Relaxed surfaces of Mn2Ti3O8 (P4332)

Miller indices refer to the conventional cell with roughly a = 8.6 Å. A slab's termination, or an adsorbate's site, needn't be the most stable one. Unless it was free, the lattice is the bulk crystal's, which may come from another functional.

A (110) slab (16 Mn, 64 O and 24 Ti atoms), relaxed in r2SCAN:
104
Lattice="8.5032 0 0 0 12.0257 0 0 0 26.7257" pbc="T T F"
O 7.176 3.037 7.524
O 7.417 6.09 7.555
O 7.298 9.091 7.609
O 7.64 0.148 7.733
Ti 7.418 4.563 8.541
Ti 7.04 1.613 8.627
Ti 7.365 7.58 8.622
O 2.009 2.109 8.675
Ti 7.359 10.591 8.668
Mn 4.021 2.958 8.812
O 0.814 4.484 8.826
O 5.258 1.398 8.932
O 5.438 4.465 9.047
O 5.447 10.696 8.954
Mn 1.808 0.231 9.142
O 5.462 7.42 9.085
O 0.796 7.676 9.056
O 0.791 10.59 9.134
Mn 4.448 9.052 9.316
Mn 1.805 6.067 9.403
O 7.712 2.838 10.067
Ti 1.208 3.046 10.08
O 7.304 5.906 10.148
O 7.471 9.122 10.183
O 7.162 0.087 10.293
Ti 5.321 5.898 10.259
Ti 0.966 9.1 10.303
O 3.436 5.838 10.402
O 2.859 9.264 10.397
Ti 5.273 11.993 10.411
O 3.296 0.001 10.507
O 3.173 3.094 10.627
O 1.269 1.51 11.298
O 1.289 4.586 11.47
O 5.029 10.493 11.645
O 5.08 1.425 11.691
Mn 6.4 2.969 11.733
Mn 8.403 6.024 11.85
Mn 8.466 0.083 11.856
Ti 3.125 4.571 11.921
O 5.2 4.651 11.866
O 5.482 7.235 11.899
O 0.848 7.797 11.88
Mn 6.38 9.005 11.876
O 1.113 10.403 11.881
Ti 3.124 10.515 11.924
Ti 3.176 1.539 11.964
O 2.953 0.065 13.121
O 3.205 2.987 13.148
O 3.343 5.797 13.302
Ti 5.286 6.132 13.348
O 2.991 9.277 13.29
O 7.243 5.755 13.436
Ti 1.034 8.9 13.378
O 7.594 9.235 13.424
O 7.456 0.02 13.578
O 7.205 2.942 13.605
Ti 7.427 1.468 14.762
Ti 7.375 4.517 14.802
O 5.364 4.629 14.845
O 5.1 7.235 14.845
O 1.231 7.797 14.827
Ti 7.376 10.461 14.805
Mn 4.215 2.923 14.869
Mn 2.128 6.027 14.85
Mn 4.151 9.008 14.876
O 0.948 10.382 14.86
Mn 2.149 0.037 14.993
O 0.828 1.581 15.035
O 0.777 4.539 15.081
O 5.541 10.446 15.256
O 5.521 1.497 15.428
O 7.425 11.939 16.098
O 7.547 3.005 16.218
Ti 1.021 3.039 16.315
O 7.11 5.768 16.329
O 7.688 9.194 16.324
O 2.91 2.919 16.433
Ti 5.218 5.932 16.422
O 3.219 5.91 16.543
Ti 1.069 9.134 16.467
O 3.053 9.126 16.577
Ti 5.46 11.986 16.646
O 3.46 0.168 16.659
Mn 6.056 8.965 17.323
Mn 0.197 5.98 17.41
Mn 6.059 2.776 17.584
O 5.043 4.442 17.592
O 1.211 7.612 17.64
O 5.047 7.356 17.669
O 1.187 10.567 17.678
O 1.007 1.609 17.793
O 1.196 4.336 17.772
Mn 8.273 0.048 17.914
O 5.065 10.548 17.9
O 6.261 0.898 18.051
Ti 2.789 1.393 18.099
Ti 3.108 4.442 18.058
Ti 3.113 7.453 18.104
Ti 3.167 10.469 18.185
O 3.388 2.859 18.992
O 3.047 5.941 19.117
O 3.165 8.942 19.171
O 2.925 11.995 19.202

A (110) slab (16 Mn, 64 O and 24 Ti atoms), relaxed in r2SCAN:
104
Lattice="8.5032 0 0 0 12.0257 0 0 0 26.843" pbc="T T F"
O 2.868 9.55 7.079
O 7.902 9.421 7.212
O 7.559 0.055 7.609
Ti 1.227 9.167 7.563
O 7.351 3.038 7.775
Mn 4.141 9.148 8.563
Ti 7.398 10.493 8.586
Ti 7.421 1.464 8.686
O 5.151 7.493 8.773
O 1.274 7.838 8.776
O 5.469 4.694 8.916
O 0.998 10.429 8.929
O 5.569 10.532 8.958
O 5.476 1.389 9.114
Ti 7.334 4.332 9.091
Mn 2.013 0.1 9.161
O 0.845 1.617 9.194
O 0.752 4.467 9.2
Mn 1.721 6.11 9.53
Mn 4.63 3.081 9.664
Ti 5.35 6.308 9.988
O 7.356 11.972 10.179
O 7.225 5.95 10.265
O 7.682 9.206 10.298
O 3.483 11.728 10.32
Ti 5.395 11.955 10.286
O 7.427 3.01 10.37
Ti 1.078 3.018 10.456
O 2.879 3.175 10.497
O 3.413 5.967 10.544
Ti 0.968 8.98 10.484
O 3.102 8.979 10.505
O 1.233 7.411 11.45
O 5.19 7.441 11.627
O 1.299 10.494 11.646
O 5.025 4.174 11.685
Ti 3.211 10.466 11.806
O 5.233 10.605 11.836
O 5.462 1.151 11.888
Mn 8.322 6 11.941
Ti 3.354 7.495 11.907
Mn 6.453 8.972 11.875
Mn 8.481 12.018 11.865
O 0.841 1.802 12.034
O 1.131 4.389 11.96
Ti 3.291 4.486 12.034
Mn 6.416 2.862 12.17
O 3.115 6.074 13.149
O 3.32 8.95 13.077
O 3.368 11.718 13.218
Ti 5.285 0.014 13.36
O 2.982 3.293 13.441
O 7.233 11.74 13.402
Ti 1.033 2.993 13.483
O 7.62 3.315 13.625
O 7.367 8.959 13.694
O 7.572 6.082 13.766
Mn 2.165 0.144 14.673
O 5.093 1.205 14.809
Ti 7.542 10.546 14.809
Ti 7.606 7.537 14.936
Mn 4.071 9.033 14.902
O 5.382 10.643 14.883
O 1.211 1.855 14.955
Mn 4.229 3.014 14.978
O 0.981 4.427 15.007
Ti 7.462 4.566 15.037
Mn 2.201 6.06 14.968
O 5.551 4.538 15.197
O 0.939 7.591 15.216
O 0.774 10.859 15.158
O 5.485 7.622 15.393
O 7.354 6.053 16.338
O 7.665 9.065 16.299
O 7.131 11.858 16.346
Ti 5.22 6.053 16.359
Ti 5.329 12.014 16.387
O 7.735 3.305 16.523
O 3.43 5.826 16.545
O 3.175 12.022 16.473
Ti 1.144 3.078 16.557
O 2.974 9.082 16.578
O 3.104 3.06 16.665
Ti 1.098 8.724 16.855
Mn 0.379 11.951 17.179
Mn 5.972 8.922 17.313
O 5.097 1.389 17.649
O 5.003 10.566 17.643
O 1.225 1.617 17.729
Mn 6.265 2.906 17.682
Ti 3.082 10.7 17.752
O 1.317 4.501 17.885
O 5.25 4.604 17.914
O 1.218 10.338 17.927
O 5.526 7.194 18.067
O 0.9 7.539 18.07
Ti 3.17 1.542 18.157
Ti 3.147 4.539 18.257
Mn 8.393 5.884 18.28
O 3.1 11.994 19.068
O 3.308 2.952 19.234
Ti 5.479 5.866 19.28
O 3.65 5.611 19.632
O 7.119 5.483 19.764

A (100) slab (16 Mn, 64 O and 24 Ti atoms), relaxed in r2SCAN:
104
Lattice="8.5032 0 0 0 8.5035 0 0 0 31.7129" pbc="T T F"
O 4.727 3.39 7.656
Mn 6.454 2.638 7.931
O 5.27 7.072 8.109
O 1.299 3.047 8.199
O 6.971 4.569 8.261
Ti 5.278 5.374 8.478
O 3.066 1.271 8.597
O 7.686 1.314 8.636
Ti 3.114 3.203 8.579
O 1.155 7.766 8.642
Ti 1.153 1.067 8.678
O 3.303 5.151 8.666
Mn 4.314 8.344 9.269
Mn 0.075 4.27 9.355
O 5.168 5.436 10.361
O 1.219 5.5 10.432
O 1.012 1.011 10.498
Ti 7.339 1.029 10.527
O 3.108 3.372 10.462
Ti 1.053 7.323 10.463
O 5.524 0.896 10.629
Ti 3.237 5.303 10.587
O 3.09 7.308 10.635
O 7.688 7.631 10.672
O 7.604 3.029 10.752
Mn 6.406 6.393 11.606
Mn 2.167 2.158 11.73
O 3.434 0.888 12.545
O 7.331 1.161 12.515
O 3.341 5.487 12.477
O 1.303 7.598 12.489
Ti 7.438 3.255 12.579
Ti 5.264 1.09 12.672
Ti 3.127 7.417 12.716
O 5.485 2.947 12.793
O 7.297 5.09 12.835
O 5.217 7.555 12.774
O 0.876 3.057 12.915
Mn 4.26 4.234 13.727
Mn 0.004 8.496 13.717
O 5.475 0.839 14.612
O 7.275 7.208 14.644
O 3.357 7.311 14.569
O 7.536 3.307 14.684
Ti 1.079 3.191 14.771
Ti 7.478 5.352 14.804
Ti 5.316 7.483 14.83
O 5.415 5.431 14.898
O 0.902 1.224 15.027
O 2.94 3.338 14.952
O 0.823 5.153 14.966
Mn 6.387 2.121 15.856
Mn 2.136 6.382 15.857
O 5.074 3.35 16.747
O 5.153 7.28 16.685
O 1.163 3.072 16.815
O 7.191 5.166 16.761
Ti 1.064 1.02 16.883
Ti 3.226 3.152 16.909
Ti 5.331 5.313 16.942
O 3.284 5.197 17.029
O 7.609 1.193 17.144
O 3.024 1.295 17.069
O 1.224 7.665 17.101
Mn 4.255 0.008 17.996
Mn 0.008 4.269 17.986
O 5.128 5.447 18.798
O 0.966 0.948 18.939
O 3.045 3.413 18.878
O 1.233 5.557 18.92
Ti 7.378 1.086 18.997
Ti 1.013 7.414 19.041
Ti 3.187 5.249 19.134
O 5.554 0.906 19.224
O 7.593 3.016 19.236
O 3.079 7.342 19.198
O 7.686 7.615 19.168
Mn 6.419 6.346 19.983
Mn 2.155 2.111 20.107
O 3.436 0.872 21.041
O 3.352 5.474 20.961
O 7.341 1.195 21.078
Ti 7.488 3.201 21.126
O 1.272 7.607 21.084
Ti 5.305 1.181 21.25
Ti 3.088 7.474 21.186
O 5.263 7.492 21.215
O 5.471 3.004 21.281
O 7.36 5.131 21.251
O 0.917 3.068 21.352
Mn 0.062 0.159 22.444
Mn 4.327 4.233 22.358
O 7.555 3.352 23.047
Ti 5.405 7.437 23.035
O 5.407 0.738 23.071
Ti 7.366 5.301 23.134
O 3.434 7.19 23.077
O 7.318 7.232 23.116
Ti 1.026 3.129 23.235
O 2.719 3.934 23.451
O 5.551 5.456 23.514
O 1.019 1.431 23.604
Mn 2.203 5.866 23.782
O 0.475 5.114 24.057

A (210) slab (24 Mn, 96 O and 36 Ti atoms), relaxed in r2SCAN:
156
Lattice="8.5032 0 0 0 19.0144 0 0 0 27.3282" pbc="T T F"
O 5.321 18.878 7.312
O 7.524 5.098 7.869
Mn 4.722 1.423 8.343
O 0.823 3.03 8.434
O 4.552 15.571 8.509
Ti 5.24 17.548 8.454
O 5.538 3.236 8.692
Ti 7.402 3.48 8.678
O 7.367 8.019 8.673
O 6.835 16.606 8.676
O 3.2 17.601 8.672
O 5.34 12.763 8.814
Mn 6.207 14.531 8.965
Mn 1.849 4.551 9.193
O 1.202 15.418 9.216
Ti 7.423 6.361 9.253
O 3.759 10.087 9.26
O 7.175 10.707 9.294
O 2.969 1.42 9.499
O 7.584 1.579 9.511
Ti 5.34 11.153 9.499
Ti 3.02 15.779 9.47
O 5.408 6.145 9.621
O 0.935 6.22 9.569
Ti 0.93 1.55 9.662
Mn 8.433 17.031 9.704
Mn 4.254 8.016 9.756
O 1.104 18.698 9.999
O 5.071 18.698 9.974
Ti 7.537 9.202 10.168
O 3.386 4.094 10.311
O 7.319 4.337 10.3
Ti 5.181 4.446 10.335
Ti 3.038 18.559 10.256
O 3.013 14.133 10.42
O 7.645 14.104 10.434
O 0.92 9.007 10.491
Ti 1.082 13.92 10.507
O 5.659 9.084 10.607
Mn 2.325 10.487 10.616
Mn 6.349 0.899 10.934
O 7.636 7.175 11.104
O 3.026 16.821 11.077
O 1.257 2.508 11.192
Ti 1.12 7.226 11.165
O 1.295 12.199 11.238
O 3.019 7.424 11.271
O 5.212 11.604 11.313
Ti 3.243 2.358 11.449
O 5.169 2.525 11.357
O 7.618 16.598 11.57
Mn 4.275 13.306 11.728
O 3.317 0.545 11.943
Mn 8.465 3.873 11.951
O 5.449 4.95 12.203
O 7.368 9.89 12.22
O 1.007 14.649 12.185
Ti 7.35 14.758 12.19
O 1.011 5.489 12.316
Ti 5.556 9.961 12.326
O 3.341 9.943 12.374
O 7.31 0.338 12.54
O 5.534 14.715 12.455
Mn 6.402 6.68 12.609
Mn 2.228 16.203 12.803
O 3.37 3.096 13.124
O 1.195 7.931 13.087
Ti 3.279 8.112 13.086
O 5.135 8.155 13.074
Ti 7.559 17.616 13.142
O 7.267 3.03 13.233
Ti 1.067 12.701 13.167
O 7.728 13.07 13.177
Ti 5.382 3.384 13.292
O 3.101 12.791 13.336
O 5.505 17.45 13.419
O 0.951 17.603 13.373
Mn 4.323 0.027 13.603
Mn 0.071 9.48 13.725
O 1.254 11.072 13.909
Ti 1.131 6.123 14.036
O 5.202 10.919 13.955
O 7.353 15.73 13.993
O 3.016 6.477 14.095
Ti 7.53 1.395 14.242
O 5.446 1.576 14.242
O 7.622 6.411 14.205
Ti 3.307 10.905 14.187
O 3.476 15.451 14.151
Ti 5.319 15.821 14.162
O 0.883 1.352 14.254
Mn 6.48 12.318 14.526
Mn 2.151 2.827 14.719
O 3.058 9.169 14.788
O 1.283 13.807 14.873
O 5.263 4.018 15.012
Ti 1.305 18.56 15.003
O 7.593 18.579 14.954
O 1.198 4.557 15.126
Ti 3.099 13.764 15.138
O 5.259 13.873 15.144
O 3.117 18.632 15.108
Mn 4.213 5.634 15.378
O 7.569 8.962 15.385
Mn 0.023 15.216 15.6
O 3.366 11.923 15.758
Ti 7.495 7.149 15.879
O 0.918 6.983 15.972
O 0.96 16.917 16.016
O 7.271 2.083 16.057
O 5.509 7 16.137
O 5.546 16.323 16.09
O 3.384 2.333 16.224
Ti 5.372 2.281 16.163
O 7.278 11.701 16.251
Mn 2.097 8.608 16.394
O 1.408 0.423 16.721
Mn 6.577 18.034 16.713
O 5.171 0.5 16.837
Ti 5.333 14.602 16.821
O 3.393 14.417 16.895
O 7.265 14.389 16.908
Ti 0.929 5.062 16.993
O 3.068 5.17 17.029
O 7.638 5.413 17.017
Ti 7.29 9.963 17.072
Ti 3.285 0.305 17.16
O 5.355 9.823 17.329
O 0.819 9.824 17.355
Mn 0.003 1.491 17.572
Mn 4.182 11.49 17.624
O 1.157 3.362 17.707
Ti 5.182 7.958 17.666
O 5.187 3.287 17.759
O 3.333 7.928 17.817
O 7.221 8.087 17.829
Ti 1.088 17.369 17.829
Ti 7.272 12.742 17.859
O 2.923 17.815 18.034
Ti 3.172 3.146 18.076
Mn 6.101 4.956 18.135
O 5.453 13.103 18.113
O 8.011 18.435 18.068
Mn 1.955 13.991 18.364
O 1.088 15.759 18.514
O 1.287 6.272 18.637
O 3.116 1.488 18.656
Ti 3.15 6.027 18.651
O 7.452 10.921 18.656
O 2.583 11.915 18.652
O 0.3 12.951 18.819
O 5.075 6.477 18.894
Ti 0.989 10.973 18.874
Mn 0.471 8.084 18.986
O 3.273 4.409 19.459
O 1.07 9.643 20.016
